Relaxed crystal structures

NaVS2 (R3m), relaxed in r2SCAN:
{"group": "R3m", "cell": {"a": 3.534, "c": 20.161}, "sites": [["Na", "3a", 0, 0, 0], ["V", "3a", 0, 0, 0.168], ["S", "3a", 0, 0, 0.5695], ["S", "3a", 0, 0, 0.7663]]}

NaCrS2 (R3m), relaxed in r2SCAN:
{"group": "R3m", "cell": {"a": 3.562, "c": 19.767}, "sites": [["Na", "3a", 0, 0, 0], ["Cr", "3a", 0, 0, 0.1683], ["S", "3a", 0, 0, 0.5673], ["S", "3a", 0, 0, 0.7688]]}

CuFeS2 (R3m), relaxed in r2SCAN:
{"group": "R3m", "cell": {"a": 3.729, "c": 18.043}, "sites": [["Fe", "3a", 0, 0, 0], ["Cu", "3a", 0, 0, 0.4928], ["S", "3a", 0, 0, 0.1221], ["S", "3a", 0, 0, 0.621]]}

CdMnS2 (R3m), relaxed in r2SCAN:
{"group": "R3m", "cell": {"a": 4.042, "c": 19.86}, "sites": [["Mn", "3a", 0, 0, 0], ["Cd", "3a", 0, 0, 0.5027], ["S", "3a", 0, 0, 0.1213], ["S", "3a", 0, 0, 0.6307]]}

CdMnS2 (R3m), relaxed in HSE06:
{"group": "R3m", "cell": {"a": 4.072, "c": 19.948}, "sites": [["Mn", "3a", 0, 0, 0], ["Cd", "3a", 0, 0, 0.5019], ["S", "3a", 0, 0, 0.1221], ["S", "3a", 0, 0, 0.6295]]}

AgFeS2 (R3m), relaxed in r2SCAN:
{"group": "R3m", "cell": {"a": 3.845, "c": 19.627}, "sites": [["Fe", "3a", 0, 0, 0], ["Ag", "3a", 0, 0, 0.5014], ["S", "3a", 0, 0, 0.1098], ["S", "3a", 0, 0, 0.6286]]}

CoFeS2 (R3m), relaxed in r2SCAN:
{"group": "R3m", "cell": {"a": 3.719, "c": 18.304}, "sites": [["Fe", "3a", 0, 0, 0], ["Co", "3a", 0, 0, 0.4986], ["S", "3a", 0, 0, 0.1251], ["S", "3a", 0, 0, 0.6223]]}

NiMnS2 (R3m), relaxed in r2SCAN:
{"group": "R3m", "cell": {"a": 3.785, "c": 18.006}, "sites": [["Mn", "3a", 0, 0, 0], ["Ni", "3a", 0, 0, 0.4902], ["S", "3a", 0, 0, 0.1276], ["S", "3a", 0, 0, 0.6142]]}
